Relaxed surfaces of Ru5Si3 (Pbam)

Miller indices refer to the conventional cell with roughly a = 5.2 Å, b = 9.8 Å, c = 4.0 Å. A slab's termination, or an adsorbate's site, needn't be the most stable one. Unless it was free, the lattice is the bulk crystal's, which may come from another functional.

A (041) slab (50 Ru and 30 Si atoms), relaxed in PBEsol:
80
Lattice="5.2072 0 0 0 18.7842 0 0 0 23.1402" pbc="T T F"
Si 0.079 5.917 7.347
Ru 0.61 8.253 7.311
Si 2.524 15.309 7.347
Ru 1.994 17.645 7.311
Ru 3.368 1.11 7.437
Si 1.877 3.523 7.363
Ru 4.443 10.502 7.437
Si 0.727 12.915 7.363
Ru 4.324 3.691 7.505
Ru 2.643 6.014 7.465
Si 3.082 8.439 7.547
Ru 3.487 13.083 7.505
Ru 5.168 15.406 7.465
Si 4.729 17.831 7.547
Ru 0.777 1.343 7.586
Ru 1.826 10.735 7.586
Ru 0.943 4.822 9.347
Ru 4.42 7.097 9.312
Ru 1.661 14.214 9.347
Ru 3.391 16.489 9.312
Si 1.858 0.145 9.431
Si 0.015 2.583 9.442
Si 0.746 9.537 9.431
Si 2.588 11.975 9.442
Ru 2.596 2.526 9.501
Si 3.392 4.916 9.512
Ru 0.007 11.919 9.501
Si 4.419 14.308 9.512
Ru 4.319 0.286 9.642
Ru 1.811 7.385 9.629
Ru 3.491 9.678 9.642
Ru 0.793 16.777 9.629
Ru 4.397 3.69 11.345
Ru 3.413 13.082 11.345
Ru 0.841 1.393 11.447
Si 0.659 6.096 11.425
Ru 1.763 10.785 11.447
Si 1.944 15.488 11.425
Ru 0 8.506 11.57
Si 2.604 8.506 11.57
Si 0 17.898 11.57
Ru 2.604 17.898 11.57
Si 3.263 1.523 11.715
Ru 3.445 6.226 11.693
Si 4.548 10.915 11.715
Ru 4.366 15.618 11.693
Ru 1.794 3.929 11.795
Ru 0.81 13.321 11.795
Ru 4.414 0.234 13.511
Ru 1.716 7.333 13.498
Ru 3.396 9.627 13.511
Ru 0.888 16.725 13.498
Si 0.788 2.703 13.628
Ru 5.2 5.093 13.639
Si 1.815 12.095 13.628
Ru 2.611 14.485 13.639
Si 2.619 5.036 13.699
Si 4.461 7.474 13.71
Si 5.192 14.428 13.699
Si 3.349 16.866 13.71
Ru 1.816 0.522 13.828
Ru 3.547 2.797 13.793
Ru 0.788 9.914 13.828
Ru 4.264 12.189 13.793
Ru 1.721 3.928 15.635
Ru 3.381 6.276 15.555
Si 2.125 8.572 15.594
Ru 0.883 13.32 15.635
Ru 4.43 15.668 15.555
Si 0.478 17.964 15.594
Ru 0.039 1.605 15.676
Ru 0.764 6.509 15.703
Ru 2.564 10.997 15.676
Ru 1.839 15.901 15.703
Si 2.683 1.702 15.793
Si 4.481 4.096 15.778
Ru 4.597 8.758 15.829
Si 5.128 11.095 15.793
Si 3.33 13.488 15.778
Ru 3.213 18.15 15.829

A (201) slab (50 Ru and 30 Si atoms), relaxed in PBEsol:
80
Lattice="9.5642 0 0 0 9.7679 0 0 0 24.5226" pbc="T T F"
Si 9.421 6.475 7.317
Si 4.638 8.177 7.317
Ru 2.261 7.05 7.383
Ru 7.043 7.602 7.383
Ru 5.061 5.735 7.628
Ru 0.279 8.917 7.628
Si 7.68 0.011 7.999
Si 2.898 4.873 7.999
Ru 7.623 4.971 8.05
Ru 2.841 9.681 8.05
Ru 5.445 0.881 8.193
Ru 0.663 4.003 8.193
Si 0.901 1.552 8.406
Si 5.683 3.332 8.406
Ru 8.028 2.307 8.504
Ru 3.245 2.577 8.504
Ru 8.651 7.191 9.427
Ru 3.869 7.46 9.427
Si 6.311 6.254 9.6
Si 1.529 8.398 9.6
Ru 1.674 5.979 9.823
Ru 6.456 8.673 9.823
Ru 9.067 0.035 10.14
Ru 4.285 4.849 10.14
Si 9.075 4.949 10.083
Si 4.293 9.703 10.083
Ru 2.161 1.067 10.455
Ru 6.943 3.817 10.455
Si 6.997 1.322 10.558
Ru 4.738 2.204 10.647
Ru 9.52 2.68 10.647
Si 2.215 3.562 10.558
Ru 5.236 7.096 11.633
Ru 0.453 7.556 11.633
Ru 7.815 6.025 11.902
Si 2.991 6.138 11.855
Si 7.773 8.514 11.855
Ru 3.033 8.627 11.902
Si 0.888 0 12.261
Ru 5.67 0 12.261
Ru 0.888 4.884 12.261
Si 5.67 4.884 12.261
Ru 8.307 1.141 12.62
Ru 3.525 3.743 12.62
Si 3.567 1.254 12.668
Si 8.349 3.63 12.668
Ru 1.323 2.212 12.89
Ru 6.105 2.672 12.89
Ru 1.82 7.088 13.876
Ru 6.602 7.563 13.876
Si 9.125 6.206 13.965
Si 4.343 8.446 13.965
Ru 4.397 5.951 14.068
Ru 9.179 8.701 14.068
Si 7.047 0.065 14.439
Si 2.265 4.819 14.439
Ru 7.055 4.919 14.383
Ru 2.273 9.733 14.383
Ru 4.884 1.095 14.7
Ru 0.102 3.789 14.7
Si 0.247 1.37 14.923
Si 5.029 3.514 14.923
Ru 7.472 2.307 15.095
Ru 2.689 2.576 15.095
Ru 8.095 7.191 16.018
Ru 3.313 7.461 16.018
Si 5.657 6.436 16.116
Si 0.875 8.216 16.116
Ru 1.113 5.765 16.33
Ru 5.896 8.887 16.33
Ru 8.499 0.087 16.473
Ru 3.717 4.797 16.473
Si 8.442 4.895 16.524
Si 3.66 9.757 16.524
Ru 1.497 0.851 16.895
Ru 6.279 4.033 16.895
Ru 4.297 2.166 17.139
Ru 9.079 2.718 17.139
Si 6.702 1.591 17.206
Si 1.92 3.293 17.206

A (001) slab (30 Ru and 18 Si atoms), relaxed in PBEsol with the first 16 atoms held:
48
Lattice="5.2072 0 0 0 9.7679 0 0 0 24.448" pbc="T T F"
Ru 1.739 1.07 11.221
Si 4.513 1.33 11.221
Si 1.909 3.554 11.221
Ru 4.342 3.814 11.221
Ru 0.865 5.954 11.221
Si 3.298 6.214 11.221
Si 0.694 8.438 11.221
Ru 3.469 8.698 11.221
Ru 0 0 13.227
Si 2.604 0 13.227
Ru 3.419 2.221 13.227
Ru 0.815 2.663 13.227
Si 0 4.884 13.227
Ru 2.604 4.884 13.227
Ru 4.392 7.105 13.227
Ru 1.789 7.546 13.227
Ru 1.735 1.182 7.211
Ru 4.339 3.702 7.211
Ru 0.869 6.066 7.211
Ru 3.472 8.586 7.211
Si 4.362 1.182 7.252
Si 1.758 3.702 7.252
Si 3.449 6.066 7.252
Si 0.845 8.586 7.252
Si 2.604 0 9.144
Si 0 4.884 9.144
Ru 0 0 9.202
Ru 2.604 4.884 9.202
Ru 3.395 2.235 9.254
Ru 0.792 2.649 9.254
Ru 4.415 7.119 9.254
Ru 1.812 7.533 9.254
Si 4.528 1.305 15.199
Si 1.925 3.579 15.199
Si 3.282 6.188 15.199
Si 0.679 8.463 15.199
Ru 1.764 1.07 15.253
Ru 4.368 3.814 15.253
Ru 0.84 5.954 15.253
Ru 3.443 8.698 15.253
Ru 3.412 2.247 17.128
Ru 0.808 2.637 17.128
Ru 4.399 7.131 17.128
Ru 1.796 7.521 17.128
Ru 0 0 17.155
Ru 2.604 4.884 17.155
Si 2.604 0 17.367
Si 0 4.884 17.367

A (010) slab (20 Ru and 12 Si atoms), relaxed in PBEsol with the first 16 atoms held:
32
Lattice="4.0112 0 0 0 5.2072 0 0 0 32.8858" pbc="T T F"
Ru 2.006 1.739 12.094
Si 2.006 4.513 12.354
Ru 0 3.419 13.245
Ru 0 0.815 13.687
Si 2.006 1.909 14.578
Ru 2.006 4.342 14.838
Si 0 0 15.908
Ru 0 2.604 15.908
Ru 2.006 0.865 16.978
Si 2.006 3.298 17.238
Ru 0 4.392 18.129
Ru 0 1.789 18.571
Si 2.006 0.694 19.462
Ru 2.006 3.469 19.722
Ru 0 0 20.792
Si 0 2.604 20.792
Ru 2.006 0.298 7.555
Si 2.006 2.863 7.611
Ru 0 4.34 8.368
Ru 0 1.831 8.723
Si 2.006 0.828 9.824
Ru 2.006 3.497 9.975
Ru 0 5.192 10.944
Si 0 2.57 11.011
Ru 2.006 1.751 21.885
Si 2.006 4.541 22.207
Ru 0 3.405 23.017
Ru 0 0.787 23.436
Si 2.006 1.927 24.336
Ru 2.006 4.346 24.709
Ru 0 2.529 25.547
Si 0 5.17 25.651

A (110) slab (30 Ru and 18 Si atoms), relaxed in PBEsol with the first 16 atoms held:
48
Lattice="4.0112 0 0 0 11.0691 0 0 0 27.4719" pbc="T T F"
Si 2.006 0.212 11.805
Ru 2.006 8.672 12.012
Ru 0 2.097 12.51
Ru 0 4.899 13.043
Si 2.006 6.4 13.03
Ru 0 10.434 13.043
Si 2.006 3.399 13.057
Ru 0 7.701 13.577
Ru 2.006 1.127 14.074
Si 2.006 9.586 14.282
Ru 0 2.933 15.015
Ru 2.006 4.773 15.081
Si 0 0.589 15.341
Si 0 6.124 15.341
Ru 2.006 7.475 15.601
Ru 0 9.315 15.667
Si 2.006 8.906 7.391
Ru 2.006 6.497 7.606
Ru 0 10.661 7.909
Si 2.006 1.029 8.418
Ru 0 2.497 8.536
Si 2.006 4.041 8.454
Ru 0 8.073 8.594
Ru 0 5.274 8.916
Ru 2.006 9.89 9.542
Si 2.006 7.198 9.797
Ru 0 0.51 10.384
Ru 2.006 2.319 10.498
Si 0 3.689 10.743
Si 0 9.23 10.804
Ru 2.006 5.005 10.983
Ru 0 6.851 11.065
Si 2.006 2.67 16.418
Ru 2.006 0.019 16.592
Ru 0 4.538 17.136
Ru 0 1.774 17.588
Si 2.006 5.746 17.594
Ru 0 7.364 17.59
Si 2.006 8.847 17.655
Ru 0 10.156 18.177
Ru 2.006 3.417 18.749
Si 2.006 0.876 18.837
Ru 0 5.541 19.536
Ru 2.006 7.041 19.583
Si 0 3.124 19.837
Si 0 8.429 19.984
Ru 2.006 9.807 20.01
Ru 0 0.758 20.204

A (031) slab (50 Ru and 30 Si atoms), relaxed in PBEsol with the first 29 atoms held:
80
Lattice="5.2072 0 0 0 15.499 0 0 0 27.0324" pbc="T T F"
Si 0 15.463 11.435
Ru 2.604 15.463 11.435
Si 1.909 13.067 11.666
Ru 3.419 10.67 11.896
Ru 4.342 13.231 11.869
Ru 0.815 10.948 12.238
Ru 1.739 8.387 12.266
Si 4.513 8.551 12.468
Ru 0 6.156 12.699
Si 2.604 6.156 12.699
Si 0.694 3.76 12.93
Ru 3.469 3.925 13.133
Ru 4.392 1.364 13.16
Ru 1.789 1.642 13.502
Ru 0.865 14.58 13.53
Si 3.298 14.744 13.732
Si 0 12.348 13.963
Ru 2.604 12.348 13.963
Si 1.909 9.953 14.194
Ru 3.419 7.556 14.424
Ru 4.342 10.117 14.396
Ru 1.739 5.273 14.794
Ru 0.815 7.834 14.766
Si 4.513 5.437 14.996
Ru 0 3.042 15.227
Si 2.604 3.042 15.227
Si 0.694 0.646 15.458
Ru 3.469 0.81 15.66
Ru 4.392 13.748 15.688
Ru 2.043 14.74 7.418
Si 4.65 14.629 7.535
Si 2.561 12.417 7.627
Ru 0.056 12.353 7.717
Si 0.793 9.92 7.942
Ru 3.532 10.183 8.067
Ru 4.448 7.587 8.321
Ru 0.661 5.341 8.506
Ru 1.851 7.818 8.462
Si 3.126 5.539 8.708
Si 0.04 3.058 8.851
Ru 2.642 3.126 8.986
Si 1.831 0.755 9.231
Ru 4.295 0.811 9.18
Ru 3.437 13.702 9.467
Ru 0.82 14.06 9.699
Ru 1.724 11.503 9.755
Si 4.501 11.604 9.929
Si 2.618 9.302 10.138
Ru 0.016 9.243 10.183
Si 0.723 6.853 10.433
Ru 4.396 4.471 10.641
Ru 3.478 7.05 10.625
Ru 0.832 2.178 10.96
Ru 1.793 4.757 10.951
Si 3.281 2.367 11.223
Ru 0.864 11.445 16.035
Ru 1.784 14.046 16.068
Si 3.324 11.649 16.227
Si 0.001 9.185 16.516
Ru 2.614 9.256 16.477
Si 1.845 6.88 16.748
Ru 4.298 6.994 16.924
Ru 3.408 4.417 16.988
Ru 1.705 2.123 17.271
Ru 0.792 4.76 17.255
Si 4.449 2.303 17.455
Ru 5.185 15.424 17.793
Si 0.528 12.994 17.938
Si 2.621 15.4 17.89
Ru 4.444 10.655 18.199
Ru 3.308 13.134 18.168
Ru 1.839 10.952 18.328
Ru 0.917 8.382 18.601
Si 3.374 8.546 18.722
Ru 2.599 6.106 18.939
Si 5.156 6.232 19.074
Si 2.125 3.751 19.15
Ru 3.263 1.572 19.443
Ru 4.644 3.925 19.393
Ru 0.687 1.765 19.542
